Relaxed surfaces of Ca3AgClF3H (Imm2)

Miller indices refer to the conventional cell with roughly a = 3.9 Å, b = 3.9 Å, c = 20.1 Å. A slab's termination, or an adsorbate's site, needn't be the most stable one. Unless it was free, the lattice is the bulk crystal's, which may come from another functional.

A (001) slab (1 Ag, 3 Ca, 1 Cl, 3 F and 1 H atoms), relaxed in r2SCAN with the first 5 atoms held:
9
Lattice="3.7763 0 0 0 3.7819 0 0 0 23.4234" pbc="T T F"
H 1.888 0 10.043
F 0 1.891 10.059
Ca 0 0 11.415
F 1.888 0 12.765
F 0 1.891 12.775
Cl 0 0 7.507
Ca 1.888 1.891 8.704
Ca 1.888 1.891 14.109
Ag 0 0 15.912
